Relaxed structures from a DFT study of (CH3)3CN adsorbed on N-terminated ε-TaN(10-11)

They can include metastable forms and reference structures, such as a clean host or a free molecule. Learned potentials proposed many of the starting structures, and made any amorphous part.

A slab (C4H9N49Ta48), relaxed in rev-vdW-DF2 with the first 56 atoms held:
110
Lattice="10.7408 0 0 0 10.4199 0 0 0 25" pbc="T T F"
N 3.712 1.023 6
N 9.083 3.628 6
N 3.712 6.233 6
N 9.083 8.838 6
Ta 5.541 0 6.553
Ta 0.17 2.605 6.553
Ta 5.541 5.21 6.553
Ta 0.17 7.815 6.553
Ta 2.224 0 6.961
N 7.594 0.559 6.961
Ta 7.594 2.605 6.961
N 2.224 3.164 6.961
Ta 2.224 5.21 6.961
N 7.594 5.769 6.961
Ta 7.594 7.815 6.961
N 2.224 8.374 6.961
Ta 9.648 0 7.369
Ta 4.277 2.605 7.369
Ta 9.648 5.21 7.369
Ta 4.277 7.815 7.369
N 0.735 1.023 7.922
N 6.106 3.628 7.922
N 0.735 6.233 7.922
N 6.106 8.838 7.922
N 5.292 1.023 8.447
N 10.662 3.628 8.447
N 5.292 6.233 8.447
N 10.662 8.838 8.447
Ta 7.12 0 9
Ta 1.75 2.605 9
Ta 7.12 5.21 9
Ta 1.75 7.815 9
Ta 3.803 0 9.408
N 9.174 0.559 9.408
Ta 9.174 2.605 9.408
N 3.803 3.164 9.408
Ta 3.803 5.21 9.408
N 9.174 5.769 9.408
Ta 9.174 7.815 9.408
N 3.803 8.374 9.408
Ta 0.486 0 9.816
Ta 5.857 2.605 9.816
Ta 0.486 5.21 9.816
Ta 5.857 7.815 9.816
N 2.315 1.023 10.369
N 7.685 3.628 10.369
N 2.315 6.233 10.369
N 7.685 8.838 10.369
N 6.872 1.023 10.894
N 1.501 3.628 10.894
N 6.872 6.233 10.894
N 1.501 8.838 10.894
Ta 8.7 0 11.447
Ta 3.33 2.605 11.447
Ta 8.7 5.21 11.447
Ta 3.33 7.815 11.447
Ta 0.015 2.598 11.848
N 0.009 0.558 11.859
N 5.38 3.15 11.861
Ta 5.392 5.194 11.856
N 0.014 5.771 11.864
Ta 0.015 7.811 11.864
N 5.378 8.359 11.871
Ta 5.39 10.403 11.857
Ta 2.062 0.014 12.25
Ta 7.434 2.603 12.266
Ta 2.072 5.214 12.274
Ta 7.422 7.808 12.28
N 3.895 1.025 12.791
N 9.274 3.63 12.797
N 3.915 6.23 12.816
N 9.269 8.84 12.809
N 8.411 1.007 13.328
N 3.043 3.602 13.317
N 8.418 6.209 13.345
N 3.04 8.84 13.267
Ta 10.341 0.017 13.939
Ta 4.962 2.583 13.932
Ta 10.355 5.247 13.94
Ta 4.922 7.784 13.956
N 1.61 0.609 14.301
Ta 1.491 2.621 14.27
N 6.997 3.172 14.323
Ta 6.873 5.183 14.264
N 1.664 5.824 14.349
N 6.957 8.392 14.338
Ta 6.872 10.413 14.263
Ta 1.571 7.839 14.36
Ta 9.097 2.64 14.596
Ta 3.743 5.148 14.61
Ta 9.111 7.851 14.606
Ta 3.618 10.405 14.637
N 5.348 0.908 15.147
N 0 3.591 15.163
N 5.369 6.122 15.167
N 0.019 8.8 15.177
N 3.545 8.541 15.591
H 5.655 7.658 17.141
C 3.625 8.447 17.076
H 3.531 6.272 17.172
H 1.92 7.074 17.214
H 5.557 9.443 17.243
H 3.323 0.186 17.308
H 1.802 9.643 17.299
C 2.968 7.146 17.552
C 5.082 8.5 17.555
C 2.85 9.655 17.638
H 2.973 7.08 18.651
H 5.121 8.448 18.654
H 2.865 9.676 18.739

A slab (C4H9N49Ta48), relaxed in rev-vdW-DF2 with the first 56 atoms held:
110
Lattice="10.7408 0 0 0 10.4199 0 0 0 25" pbc="T T F"
N 3.712 1.023 6
N 9.083 3.628 6
N 3.712 6.233 6
N 9.083 8.838 6
Ta 5.541 0 6.553
Ta 0.17 2.605 6.553
Ta 5.541 5.21 6.553
Ta 0.17 7.815 6.553
Ta 2.224 0 6.961
N 7.594 0.559 6.961
Ta 7.594 2.605 6.961
N 2.224 3.164 6.961
Ta 2.224 5.21 6.961
N 7.594 5.769 6.961
Ta 7.594 7.815 6.961
N 2.224 8.374 6.961
Ta 9.648 0 7.369
Ta 4.277 2.605 7.369
Ta 9.648 5.21 7.369
Ta 4.277 7.815 7.369
N 0.735 1.023 7.922
N 6.106 3.628 7.922
N 0.735 6.233 7.922
N 6.106 8.838 7.922
N 5.292 1.023 8.447
N 10.662 3.628 8.447
N 5.292 6.233 8.447
N 10.662 8.838 8.447
Ta 7.12 0 9
Ta 1.75 2.605 9
Ta 7.12 5.21 9
Ta 1.75 7.815 9
Ta 3.803 0 9.408
N 9.174 0.559 9.408
Ta 9.174 2.605 9.408
N 3.803 3.164 9.408
Ta 3.803 5.21 9.408
N 9.174 5.769 9.408
Ta 9.174 7.815 9.408
N 3.803 8.374 9.408
Ta 0.486 0 9.816
Ta 5.857 2.605 9.816
Ta 0.486 5.21 9.816
Ta 5.857 7.815 9.816
N 2.315 1.023 10.369
N 7.685 3.628 10.369
N 2.315 6.233 10.369
N 7.685 8.838 10.369
N 6.872 1.023 10.894
N 1.501 3.628 10.894
N 6.872 6.233 10.894
N 1.501 8.838 10.894
Ta 8.7 0 11.447
Ta 3.33 2.605 11.447
Ta 8.7 5.21 11.447
Ta 3.33 7.815 11.447
Ta 5.385 10.413 11.848
N 0.01 0.545 11.861
Ta 0.022 2.589 11.856
N 5.385 3.166 11.864
Ta 5.386 5.206 11.864
N 0.008 5.754 11.871
Ta 0.019 7.798 11.857
N 5.379 8.372 11.859
Ta 7.432 7.828 12.25
Ta 7.443 2.609 12.274
Ta 2.052 5.203 12.28
Ta 2.063 10.418 12.266
N 3.904 1.024 12.797
N 9.285 3.624 12.815
N 3.899 6.235 12.809
N 9.266 8.839 12.792
N 8.413 0.996 13.317
N 3.048 3.603 13.345
N 8.41 6.234 13.267
N 3.041 8.821 13.327
Ta 4.985 2.642 13.94
Ta 4.971 7.832 13.939
Ta 10.333 10.397 13.933
Ta 10.293 5.178 13.956
Ta 6.861 0.015 14.27
N 1.627 0.566 14.324
Ta 1.503 2.577 14.263
N 7.034 3.218 14.349
N 1.587 5.786 14.338
Ta 1.502 7.808 14.263
N 6.981 8.423 14.302
Ta 6.941 5.233 14.36
Ta 3.727 0.035 14.596
Ta 9.113 2.542 14.61
Ta 3.741 5.246 14.606
Ta 8.989 7.799 14.637
N 10.718 8.722 15.148
N 5.371 0.986 15.163
N 0 3.515 15.165
N 5.389 6.195 15.177
N 8.918 5.934 15.591
H 8.903 3.65 17.148
H 0.289 5.032 17.132
C 9.002 5.826 17.074
H 7.295 4.455 17.205
H 0.196 6.816 17.242
H 7.18 7.021 17.312
H 8.703 7.981 17.329
C 8.344 4.521 17.539
C 10.46 5.873 17.551
C 8.228 7.028 17.65
H 8.354 4.442 18.638
H 10.502 5.816 18.65
H 8.245 7.037 18.751
